Relaxed structures from a DFT study of the aqueous cleavage of the Si-Si bond of Si(SiH3)2(OH)-SiH3 (a cluster model of silicon) by F⁻; 4 further explicit waters

They can include metastable forms and fragments. Learned potentials proposed many of the starting structures.

The reactants' complex (1 F, 18 H, 5 O and 4 Si atoms, charge -1, singlet), relaxed in B3LYP-D4 in a continuum of water:
28
pbc="F F F"
O -0.98 0.035 -0.736
Si 0.377 0.858 -1.229
Si -0.054 3.147 -0.924
Si 2.299 0.306 0.017
Si 0.852 0.454 -3.5
F -0.938 -2.432 -0.403
O 0.511 -2.634 1.727
O -0.102 -0.458 3.257
O -3.125 -2.175 1.131
O -2.218 0.49 1.715
H -0.942 -0.982 -0.641
H -1.251 3.578 -1.696
H -0.29 3.459 0.512
H 1.116 3.938 -1.391
H 2.629 -1.142 -0.084
H 3.451 1.081 -0.52
H 2.142 0.647 1.457
H 1.125 -0.989 -3.743
H -0.286 0.86 -4.37
H 2.054 1.23 -3.911
H 1.441 -2.668 1.458
H -0.01 -2.576 0.875
H 0.167 -1.236 2.704
H 0.638 0.164 3.185
H -2.352 -2.355 0.544
H -2.958 -1.257 1.431
H -1.484 0.214 2.313
H -1.811 0.443 0.821

The products' complex (1 F, 18 H, 5 O and 4 Si atoms, charge -1, singlet), relaxed in B3LYP-D4 in a continuum of water:
28
pbc="F F F"
O 0.167 -0.768 0.474
Si 1.421 0.13 0.066
Si 3.431 -1.114 -0.037
Si 1.644 2.067 1.406
Si -1.685 2.165 -1.895
F 1.23 0.709 -1.476
O -3.624 -0.766 -0.045
O -1.837 0.191 1.92
O -1.405 -1.873 -1.387
O 0.584 -3.229 1.445
H -1.056 -0.145 1.388
H 4.557 -0.299 -0.574
H 3.28 -2.314 -0.907
H 3.825 -1.581 1.321
H 2.733 2.955 0.91
H 1.983 1.679 2.804
H 0.386 2.864 1.449
H -1.637 0.894 -2.655
H -3.021 2.789 -2.082
H -0.648 3.094 -2.405
H -2.932 -1.19 -0.599
H 0.594 -3.805 0.667
H -1.467 1.913 -0.454
H -1.796 1.154 1.832
H -1.275 -1.369 -2.205
H -3.102 -0.383 0.694
H 0.43 -2.316 1.077
H -0.779 -1.454 -0.731

An intermediate (1 F, 18 H, 5 O and 4 Si atoms, charge -1, singlet), relaxed in B3LYP-D4 in a continuum of water:
28
pbc="F F F"
O -0.107 0.488 2.132
Si -0.07 0.289 0.393
Si 1.083 2.169 -0.391
Si 1.129 -1.711 0.232
Si -2.316 0.162 -0.247
F 0.027 -0.085 -1.893
O 2.446 0.615 3.219
O -1.139 -1.718 3.458
O -0.661 1.489 -3.877
O -0.684 -2.21 -3.261
H -0.582 1.266 2.464
H 0.262 2.964 -1.344
H 2.341 1.785 -1.086
H 1.464 3.086 0.725
H 2.374 -1.527 -0.56
H 0.318 -2.77 -0.427
H 1.529 -2.237 1.569
H -3.234 0.379 0.911
H -2.643 -1.174 -0.813
H -2.657 1.19 -1.267
H 1.53 0.576 2.859
H 2.869 1.331 2.722
H -0.416 -2.362 3.457
H -0.76 -0.923 3.018
H -0.402 0.92 -3.105
H -0.65 2.391 -3.524
H -0.415 -1.426 -2.715
H -0.634 -2.958 -2.648

An intermediate (1 F, 18 H, 5 O and 4 Si atoms, charge -1, singlet), relaxed in B3LYP-D4 in a continuum of water:
28
pbc="F F F"
O 0.557 0.009 0.708
Si 1.264 0.263 -0.749
Si 1.938 2.514 -0.818
Si 2.881 -1.381 -1.246
Si 0.169 -3.142 1.267
F 0.108 0.096 -1.922
O -2.374 2.799 -0.263
O -2.715 0.235 -1.238
O -2.613 -0.863 1.316
O -1.347 1.554 2.023
H 0.333 -0.972 0.95
H 0.751 3.393 -0.64
H 2.911 2.778 0.273
H 2.578 2.824 -2.123
H 2.239 -2.699 -1.488
H 3.831 -1.499 -0.11
H 3.639 -0.986 -2.463
H 1.593 -3.618 1.501
H -0.507 -3.906 2.395
H -0.188 -4.073 0.119
H -1.611 3.181 -0.725
H -2.517 1.919 -0.694
H -2.712 -0.227 -0.364
H -1.829 0.067 -1.6
H -2.27 -0.019 1.694
H -1.82 -1.44 1.297
H -1.714 2.089 1.282
H -0.575 1.102 1.617
